Relaxed structures from a DFT study of interstitial N at the basal ⟨a⟩ edge dislocation in Ru (P63/mmc)

They can include metastable forms and reference structures, such as a clean host or a free molecule. Learned potentials proposed many of the starting structures, and made any amorphous part.

The defect in the perfect supercell (NRu256), relaxed in PBEsol with the first 20 atoms held:
257
Lattice="21.528 0 0 10.764 16.9908 0 0 0 9.3219" pbc="T T T"
Ru 12.11 2.124 0.775
Ru 12.11 6.372 0.775
Ru 22.874 14.867 0.775
Ru 21.528 12.743 1.555
Ru 24.219 12.743 1.555
Ru 10.764 6.372 3.106
Ru 13.455 6.372 3.106
Ru 12.11 0 3.886
Ru 12.11 4.248 3.886
Ru 22.874 12.743 3.886
Ru 12.11 2.124 5.436
Ru 12.11 6.372 5.436
Ru 22.874 14.867 5.436
Ru 21.528 12.743 6.216
Ru 24.219 12.743 6.216
Ru 10.764 6.372 7.767
Ru 13.455 6.372 7.767
Ru 12.11 0 8.547
Ru 12.11 4.248 8.547
Ru 22.874 12.743 8.547
Ru 22.873 2.163 0.667
Ru 4.079 2.148 0.756
Ru 6.738 2.126 0.779
Ru 9.425 2.125 0.775
Ru 14.795 2.125 0.775
Ru 17.482 2.125 0.779
Ru 20.141 2.148 0.755
Ru 4.042 6.379 0.776
Ru 6.732 6.375 0.776
Ru 9.42 6.372 0.776
Ru 14.799 6.372 0.776
Ru 17.488 6.375 0.776
Ru 20.178 6.38 0.775
Ru 22.874 6.377 0.773
Ru 6.727 10.619 0.775
Ru 9.418 10.616 0.776
Ru 12.111 10.616 0.778
Ru 14.801 10.615 0.776
Ru 17.493 10.619 0.776
Ru 20.183 10.623 0.775
Ru 22.874 10.623 0.775
Ru 25.565 10.623 0.775
Ru 9.403 14.838 0.77
Ru 12.111 14.846 0.769
Ru 14.815 14.839 0.771
Ru 17.498 14.865 0.777
Ru 20.186 14.867 0.775
Ru 25.561 14.866 0.776
Ru 28.249 14.865 0.777
Ru 13.553 16.956 1.503
Ru 32.196 16.955 1.499
Ru 5.386 -0.001 1.552
Ru 8.086 0.001 1.557
Ru 10.767 0 1.556
Ru 13.454 0 1.556
Ru 16.134 0 1.557
Ru 8.079 4.249 1.557
Ru 10.766 4.249 1.556
Ru 13.454 4.249 1.556
Ru 16.141 4.249 1.556
Ru 5.393 4.259 1.555
Ru 18.829 4.259 1.555
Ru 21.521 4.271 1.553
Ru 24.228 4.27 1.552
Ru 5.384 8.499 1.555
Ru 8.075 8.496 1.556
Ru 10.765 8.492 1.556
Ru 13.457 8.493 1.556
Ru 16.146 8.495 1.556
Ru 18.838 8.499 1.555
Ru 21.53 8.5 1.557
Ru 24.219 8.5 1.557
Ru 8.067 12.736 1.558
Ru 10.763 12.74 1.556
Ru 13.46 12.739 1.555
Ru 16.153 12.736 1.558
Ru 18.84 12.743 1.556
Ru 26.909 12.742 1.556
Ru 29.601 16.989 1.553
N 1.346 1.063 2.331
Ru 5.384 2.128 3.11
Ru 8.086 2.126 3.106
Ru 10.766 2.124 3.106
Ru 13.454 2.125 3.106
Ru 16.134 2.125 3.105
Ru 18.834 2.127 3.111
Ru 5.389 6.381 3.105
Ru 8.075 6.374 3.107
Ru 16.144 6.374 3.106
Ru 18.831 6.381 3.105
Ru 21.525 6.377 3.108
Ru 24.222 6.377 3.108
Ru 8.073 10.618 3.108
Ru 10.765 10.616 3.106
Ru 13.454 10.616 3.106
Ru 16.146 10.617 3.108
Ru 18.838 10.621 3.107
Ru 21.527 10.623 3.107
Ru 24.22 10.624 3.107
Ru 26.91 10.621 3.107
Ru 10.756 14.847 3.111
Ru 13.464 14.846 3.111
Ru 16.156 14.858 3.108
Ru 18.843 14.868 3.106
Ru 21.53 14.866 3.105
Ru 24.218 14.866 3.105
Ru 26.905 14.867 3.105
Ru 29.592 14.857 3.108
Ru 2.788 2.162 3.163
Ru 21.431 2.161 3.16
Ru 6.738 0.001 3.884
Ru 9.425 0 3.887
Ru 14.796 0 3.887
Ru 17.483 0 3.884
Ru 9.424 4.25 3.887
Ru 14.798 4.249 3.887
Ru 4.054 4.279 3.893
Ru 6.735 4.251 3.886
Ru 17.486 4.251 3.886
Ru 20.169 4.278 3.892
Ru 22.874 4.271 3.894
Ru 6.729 8.498 3.888
Ru 9.42 8.493 3.887
Ru 12.111 8.492 3.888
Ru 14.801 8.493 3.888
Ru 17.491 8.498 3.887
Ru 20.183 8.502 3.887
Ru 22.874 8.501 3.885
Ru 25.566 8.501 3.887
Ru 9.415 12.738 3.888
Ru 12.111 12.74 3.89
Ru 14.807 12.737 3.888
Ru 17.496 12.742 3.887
Ru 20.185 12.744 3.887
Ru 25.565 12.745 3.886
Ru 28.253 12.742 3.887
Ru 14.843 16.969 3.908
Ru 30.906 16.969 3.907
Ru 12.111 16.955 3.996
Ru 4.048 2.128 5.427
Ru 6.738 2.127 5.437
Ru 9.422 2.125 5.437
Ru 14.798 2.125 5.438
Ru 17.482 2.127 5.437
Ru 20.173 2.128 5.426
Ru 6.731 6.374 5.438
Ru 9.42 6.372 5.437
Ru 14.8 6.371 5.437
Ru 17.489 6.374 5.437
Ru 20.18 6.382 5.44
Ru 22.874 6.382 5.44
Ru 25.568 6.383 5.441
Ru 6.727 10.62 5.438
Ru 9.418 10.616 5.436
Ru 12.11 10.614 5.436
Ru 14.802 10.616 5.437
Ru 17.492 10.62 5.437
Ru 20.182 10.623 5.436
Ru 22.874 10.625 5.436
Ru 25.565 10.623 5.436
Ru 9.412 14.857 5.44
Ru 14.808 14.857 5.441
Ru 17.497 14.867 5.436
Ru 20.184 14.868 5.437
Ru 25.562 14.867 5.437
Ru 28.251 14.866 5.436
Ru 22.874 2.149 5.476
Ru 12.11 14.837 5.453
Ru 0 -0.001 6.213
Ru 2.694 -0.001 6.213
Ru 5.392 0.001 6.216
Ru 8.078 0.001 6.218
Ru 10.767 0 6.217
Ru 13.454 0 6.217
Ru 16.143 0 6.217
Ru 18.83 0 6.215
Ru 8.078 4.249 6.218
Ru 10.766 4.249 6.217
Ru 13.454 4.249 6.216
Ru 16.144 4.249 6.218
Ru 5.389 4.251 6.218
Ru 18.833 4.251 6.217
Ru 21.524 4.262 6.22
Ru 24.226 4.262 6.22
Ru 5.385 8.5 6.218
Ru 8.075 8.495 6.217
Ru 10.765 8.493 6.217
Ru 13.456 8.493 6.217
Ru 16.147 8.495 6.217
Ru 18.837 8.5 6.218
Ru 21.53 8.502 6.216
Ru 24.22 8.502 6.217
Ru 8.07 12.74 6.218
Ru 10.761 12.734 6.219
Ru 13.46 12.734 6.219
Ru 16.152 12.741 6.218
Ru 18.839 12.744 6.217
Ru 26.909 12.744 6.217
Ru 2.693 2.127 7.772
Ru 5.391 2.126 7.77
Ru 8.077 2.125 7.767
Ru 10.766 2.125 7.766
Ru 13.453 2.124 7.766
Ru 16.142 2.124 7.767
Ru 18.828 2.125 7.769
Ru 21.527 2.127 7.772
Ru 5.386 6.376 7.767
Ru 8.075 6.373 7.767
Ru 16.145 6.372 7.768
Ru 18.833 6.376 7.767
Ru 21.524 6.383 7.766
Ru 24.224 6.383 7.766
Ru 8.072 10.617 7.768
Ru 10.765 10.615 7.768
Ru 13.454 10.614 7.768
Ru 16.148 10.616 7.767
Ru 18.837 10.621 7.768
Ru 21.528 10.623 7.767
Ru 24.219 10.623 7.767
Ru 26.91 10.621 7.768
Ru 10.759 14.855 7.765
Ru 13.461 14.855 7.765
Ru 16.151 14.865 7.768
Ru 18.84 14.867 7.766
Ru 21.53 14.867 7.767
Ru 24.218 14.867 7.766
Ru 26.907 14.868 7.767
Ru 29.596 14.866 7.767
Ru 9.423 0.001 8.546
Ru 14.798 0 8.547
Ru 17.483 -0.002 8.548
Ru 9.422 4.248 8.547
Ru 14.8 4.248 8.547
Ru 4.045 4.26 8.545
Ru 6.734 4.251 8.549
Ru 17.488 4.25 8.549
Ru 20.177 4.26 8.545
Ru 22.875 4.28 8.532
Ru 6.729 8.497 8.547
Ru 9.42 8.494 8.549
Ru 12.11 8.491 8.548
Ru 14.802 8.493 8.548
Ru 17.492 8.497 8.548
Ru 20.182 8.501 8.548
Ru 22.875 8.503 8.549
Ru 25.567 8.501 8.549
Ru 9.417 12.734 8.545
Ru 12.111 12.735 8.546
Ru 14.805 12.734 8.545
Ru 17.495 12.743 8.547
Ru 20.184 12.745 8.547
Ru 25.565 12.745 8.547
Ru 28.254 12.743 8.547
Ru 12.111 16.968 8.509
Ru 17.502 16.989 8.548
Ru 4.048 -0.002 8.559
Ru 20.173 -0.002 8.558
